Relaxed structures from a DFT study of Y(MeCp)3 adsorbed on bare Cu(111)

They can include metastable forms and reference structures, such as a clean host or a free molecule. Learned potentials proposed many of the starting structures, and made any amorphous part.

The free adsorbate (C18H21Y), relaxed in vdW-DF2:
40
C18H21Y
Y 0.71 -0.286 -0.096
C 1.035 2.154 1.046
C 0.343 1.402 2.047
C -1.052 1.68 2.562
C 1.253 0.428 2.54
C 2.478 0.546 1.829
C 2.348 1.631 0.913
H 0.628 2.998 0.508
H -1.037 2.446 3.345
H -1.711 2.047 1.768
H -1.509 0.785 2.991
H 1.037 -0.298 3.309
H 3.367 -0.045 1.994
H 3.116 1.997 0.25
C 1.079 1.568 -2.141
C -0.3 1.223 -2.165
C -1.47 2.152 -1.923
C -0.385 -0.144 -2.576
C 0.931 -0.637 -2.781
C 1.841 0.423 -2.493
H 1.478 2.534 -1.873
H -1.2 2.973 -1.253
H -2.322 1.625 -1.483
H -1.818 2.599 -2.86
H -1.302 -0.693 -2.733
H 1.196 -1.629 -3.111
H 2.917 0.378 -2.581
C -0.591 -2.034 1.522
C -1.313 -2.113 0.29
C -2.754 -1.703 0.077
C -0.462 -2.751 -0.653
C 0.784 -3.028 -0.029
C 0.697 -2.599 1.329
H -0.98 -1.638 2.449
H -3.438 -2.506 0.369
H -2.956 -1.471 -0.972
H -3.018 -0.824 0.673
H -0.714 -2.963 -1.681
H 1.626 -3.526 -0.486
H 1.468 -2.701 2.077
